Relaxed structures: P6/mmm YCu5(0001) on Fm-3m Au(111)

1 cell of YCu5(0001) on 3 of Au(111), with [2-1-10] along [1-21]; the film is strained by +0.8% and +0.8% in the plane and −0.4% along its normal. The learned potential PET-MAD placed the film on the substrate, for up to three pairs of terminations. DFT then relaxed up to 6 Å on each side of the interface, with the rest of the substrate held and the rest of the film rigid, and the same atoms of each slab alone.

The interface (15 Au, 15 Cu and 3 Y atoms), relaxed in r2SCAN+rVV10:
33
Lattice="0 5.0357 0 -4.361 -2.5178 0 0 0 35.84" pbc="T T F"
Au -4.359 -0.842 7.122
Au -2.906 1.676 7.122
Au -1.452 4.194 7.122
Au -2.907 -0.004 9.55
Au -1.454 2.514 9.55
Au 0 5.032 9.55
Au -2.907 -1.679 11.921
Au -1.454 0.839 11.921
Au 0 3.357 11.921
Au -4.355 -0.836 14.271
Au -2.905 1.676 14.271
Au -1.44 4.191 14.275
Au -2.92 0.012 16.668
Au -0.008 0.011 16.682
Au -1.463 2.526 16.682
Cu -2.912 -1.667 18.75
Cu -1.461 0.845 18.749
Y 0 3.363 19.158
Cu -4.36 -1.664 20.816
Cu -2.174 -0.418 20.812
Cu -2.188 2.099 20.817
Cu -2.895 -1.671 22.815
Cu -1.449 0.834 22.815
Y -4.351 0.839 22.912
Cu -4.351 -1.678 24.827
Cu -2.172 -0.418 24.828
Cu -2.17 2.099 24.827
Cu -1.443 0.842 26.8
Cu -2.898 3.358 26.801
Y -4.353 0.84 26.867
Cu -4.353 -1.681 28.73
Cu -2.176 -0.415 28.729
Cu -2.174 2.1 28.73

The strained slab of P6/mmm YCu5(0001) alone (15 Cu and 3 Y atoms), relaxed in r2SCAN+rVV10:
18
Lattice="0 5.0357 0 -4.361 -2.5178 0 0 0 23.04" pbc="T T F"
Cu -1.423 0.854 6.584
Cu -2.898 3.335 6.584
Y -4.341 0.836 6.709
Cu -4.341 -1.682 8.575
Cu -2.16 -0.423 8.567
Cu -2.16 2.094 8.575
Y -4.341 0.836 10.543
Cu -1.434 0.834 10.571
Cu -2.886 3.355 10.571
Cu -4.34 -1.683 12.555
Cu -2.161 -0.423 12.556
Cu -2.159 2.094 12.555
Cu -1.432 0.838 14.528
Cu -2.887 3.354 14.529
Y -4.342 0.835 14.595
Cu -4.342 -1.686 16.458
Cu -2.165 -0.419 16.457
Cu -2.163 2.095 16.458

The interface (15 Au, 15 Cu and 3 Y atoms), relaxed in r2SCAN+rVV10:
33
Lattice="0 5.0357 0 -4.361 -2.5178 0 0 0 35.84" pbc="T T F"
Au -4.359 -0.842 7.125
Au -2.906 1.676 7.125
Au -1.452 4.194 7.125
Au -2.907 -0.004 9.553
Au -1.454 2.514 9.553
Au 0 5.032 9.553
Au -2.907 -1.679 11.924
Au -1.454 0.839 11.924
Au 0 3.357 11.924
Au -4.356 -0.877 14.283
Au -2.92 1.689 14.27
Au -1.416 4.214 14.283
Au -2.895 0.005 16.537
Au -1.448 2.512 16.537
Au 0 0.005 17.582
Cu -4.355 0.009 18.751
Cu -2.177 1.263 18.752
Cu -2.18 3.776 18.751
Y -4.355 -2.515 20.581
Cu -2.904 0 20.751
Cu -1.447 2.524 20.751
Cu -2.175 -1.256 22.728
Cu -4.356 0.003 22.728
Cu -2.175 1.262 22.723
Cu -2.901 0.003 24.716
Y -4.354 2.52 24.66
Cu -1.447 2.521 24.716
Cu -4.355 0.002 26.705
Cu -2.175 1.26 26.706
Cu -2.174 3.778 26.705
Y -4.357 2.517 28.471
Cu -2.902 0 28.708
Cu -1.449 2.519 28.706

The strained slab of P6/mmm YCu5(0001) alone (15 Cu and 3 Y atoms), relaxed in r2SCAN+rVV10:
18
Lattice="0 5.0357 0 -4.361 -2.5178 0 0 0 23.04" pbc="T T F"
Cu -4.356 0.002 6.557
Cu -2.174 1.26 6.552
Cu -2.176 3.777 6.557
Y -4.355 2.519 8.356
Cu -2.903 -0.001 8.497
Cu -1.447 2.521 8.497
Cu -4.354 0.001 10.472
Cu -2.174 1.261 10.468
Cu -2.174 3.778 10.472
Y -4.354 2.52 12.409
Cu -2.9 0.002 12.464
Cu -1.446 2.52 12.465
Cu -4.354 0.001 14.454
Cu -2.174 1.26 14.454
Cu -2.173 3.778 14.454
Y -4.357 2.516 16.219
Cu -2.901 -0.001 16.457
Cu -1.449 2.519 16.455
